Relaxed structures from a DFT study of AlFI adsorbed on Al/Ni-terminated NiAl(110)

They can include metastable forms and reference structures, such as a clean host or a free molecule. Learned potentials proposed many of the starting structures, and made any amorphous part.

A slab (Al33FINi32), relaxed in rev-vdW-DF2 with the first 32 atoms held:
67
Lattice="9.9787 0 0 -3.3262 9.408 0 0 0 22.5" pbc="T T F"
Ni 0 0 6
Al 2.495 0 6
Ni 4.989 0 6
Al 7.484 0 6
Al -0.832 2.352 6
Ni 1.663 2.352 6
Al 4.158 2.352 6
Ni 6.652 2.352 6
Ni -1.663 4.704 6
Al 0.832 4.704 6
Ni 3.326 4.704 6
Al 5.821 4.704 6
Al -2.495 7.056 6
Ni 0 7.056 6
Al 2.495 7.056 6
Ni 4.989 7.056 6
Al 0.832 1.176 8.037
Ni 3.326 1.176 8.037
Al 5.821 1.176 8.037
Ni 8.316 1.176 8.037
Ni 0 3.528 8.037
Al 2.495 3.528 8.037
Ni 4.989 3.528 8.037
Al 7.484 3.528 8.037
Al -0.832 5.88 8.037
Ni 1.663 5.88 8.037
Al 4.158 5.88 8.037
Ni 6.653 5.88 8.037
Ni -1.663 8.232 8.037
Al 0.832 8.232 8.037
Ni 3.326 8.232 8.037
Al 5.821 8.232 8.037
Ni 4.987 0.01 10.034
Al 7.478 0.002 10.036
Ni 1.67 2.357 10.033
Al 0.827 4.709 10.036
Ni 3.332 4.702 10.035
Al 5.818 4.706 10.033
Ni -0.01 7.054 10.034
Ni 4.993 7.051 10.035
Ni 6.65 9.4 10.033
Al 2.492 0.002 10.066
Al -0.822 2.345 10.059
Al 4.158 2.352 10.066
Ni 6.657 2.381 10.075
Ni 8.289 4.69 10.075
Al -2.494 7.056 10.065
Al 2.48 7.066 10.051
Ni 8.317 1.126 11.954
Ni 3.319 1.18 11.99
Ni 0.048 3.544 11.954
Ni 4.999 3.593 12.001
Ni 6.594 5.85 12.001
Ni 1.628 5.88 11.966
Ni -1.669 8.238 11.99
Ni 3.314 8.266 11.966
Al 4.086 5.931 12.113
Al 0.828 1.179 12.166
Al 5.806 1.197 12.158
Al 2.512 3.535 12.175
Al -0.856 5.887 12.158
Al 0.821 8.239 12.164
Al 5.82 8.214 12.175
Al 7.595 3.45 12.29
Al 5.855 4.681 13.989
F 7.315 3.647 14.215
I 4.871 5.383 16.166

A slab (Al33FINi32), relaxed in rev-vdW-DF2 with the first 32 atoms held:
67
Lattice="9.9787 0 0 -3.3262 9.408 0 0 0 22.5" pbc="T T F"
Ni 0 0 6
Al 2.495 0 6
Ni 4.989 0 6
Al 7.484 0 6
Al -0.832 2.352 6
Ni 1.663 2.352 6
Al 4.158 2.352 6
Ni 6.652 2.352 6
Ni -1.663 4.704 6
Al 0.832 4.704 6
Ni 3.326 4.704 6
Al 5.821 4.704 6
Al -2.495 7.056 6
Ni 0 7.056 6
Al 2.495 7.056 6
Ni 4.989 7.056 6
Al 0.832 1.176 8.037
Ni 3.326 1.176 8.037
Al 5.821 1.176 8.037
Ni 8.316 1.176 8.037
Ni 0 3.528 8.037
Al 2.495 3.528 8.037
Ni 4.989 3.528 8.037
Al 7.484 3.528 8.037
Al -0.832 5.88 8.037
Ni 1.663 5.88 8.037
Al 4.158 5.88 8.037
Ni 6.653 5.88 8.037
Ni -1.663 8.232 8.037
Al 0.832 8.232 8.037
Ni 3.326 8.232 8.037
Al 5.821 8.232 8.037
Ni 9.966 0.001 10.033
Ni 6.65 2.34 10.032
Ni 1.658 2.364 10.033
Al 4.152 2.353 10.038
Ni -1.653 4.71 10.031
Ni 0.006 7.054 10.037
Al 2.489 7.06 10.034
Al 7.481 7.061 10.038
Ni 1.667 9.403 10.037
Al 2.477 0.012 10.052
Al 9.143 2.355 10.067
Al 0.831 4.709 10.073
Ni 3.322 4.723 10.065
Al 5.831 4.697 10.062
Ni 4.969 7.054 10.065
Al 4.153 9.407 10.074
Ni 3.311 1.216 11.966
Ni 8.305 1.183 11.993
Ni -0.01 3.536 11.993
Ni 4.975 3.482 11.96
Ni 6.692 5.909 11.96
Ni 1.688 5.952 12.026
Ni -1.707 8.233 11.966
Ni 3.266 8.184 12.027
Al 0.749 8.29 12.105
Al 0.818 1.186 12.166
Al 5.817 1.157 12.18
Al 7.479 3.531 12.152
Al 2.47 3.55 12.167
Al 4.23 5.829 12.184
Al -0.815 5.89 12.18
Al 5.792 8.248 12.167
Al 2.463 7.074 14.039
I 4.385 5.714 15.189
F 1.519 7.742 15.245

A slab (Al33FINi32), relaxed in rev-vdW-DF2 with the first 32 atoms held:
67
Lattice="9.9787 0 0 -3.3262 9.408 0 0 0 22.5" pbc="T T F"
Ni 0 0 6
Al 2.495 0 6
Ni 4.989 0 6
Al 7.484 0 6
Al -0.832 2.352 6
Ni 1.663 2.352 6
Al 4.158 2.352 6
Ni 6.652 2.352 6
Ni -1.663 4.704 6
Al 0.832 4.704 6
Ni 3.326 4.704 6
Al 5.821 4.704 6
Al -2.495 7.056 6
Ni 0 7.056 6
Al 2.495 7.056 6
Ni 4.989 7.056 6
Al 0.832 1.176 8.037
Ni 3.326 1.176 8.037
Al 5.821 1.176 8.037
Ni 8.316 1.176 8.037
Ni 0 3.528 8.037
Al 2.495 3.528 8.037
Ni 4.989 3.528 8.037
Al 7.484 3.528 8.037
Al -0.832 5.88 8.037
Ni 1.663 5.88 8.037
Al 4.158 5.88 8.037
Ni 6.653 5.88 8.037
Ni -1.663 8.232 8.037
Al 0.832 8.232 8.037
Ni 3.326 8.232 8.037
Al 5.821 8.232 8.037
Al -0.826 2.349 10.041
Al 0.825 4.704 10.035
Ni 8.3 4.71 10.048
Ni -0.003 7.046 10.027
Ni 5 7.045 10.047
Al -2.489 7.065 10.039
Al 2.489 7.062 10.041
Al 4.158 9.403 10.035
Ni 6.643 9.401 10.026
Ni 4.974 0.019 10.062
Ni 1.684 2.346 10.063
Al 4.165 2.365 10.103
Ni 6.637 2.37 10.065
Ni 3.346 4.697 10.067
Al 5.814 4.696 10.079
Al -0.837 9.402 10.074
Ni 3.295 1.126 12.022
Ni 8.329 1.147 11.968
Ni 0.02 3.522 11.962
Ni 1.631 5.886 11.967
Ni 6.683 5.926 12.01
Ni -1.689 8.197 11.991
Ni 3.312 8.252 11.963
Al 5.877 1.146 12.107
Al 0.809 1.15 12.145
Al 7.572 3.487 12.121
Al 2.444 3.573 12.11
Al 4.091 5.952 12.119
Al 0.814 8.203 12.149
Ni 5.058 3.621 12.186
Al -0.828 5.866 12.183
Al 5.805 8.232 12.183
Al 6.034 5 13.957
I 4.04 2.27 14.307
F 6.023 4.997 15.617
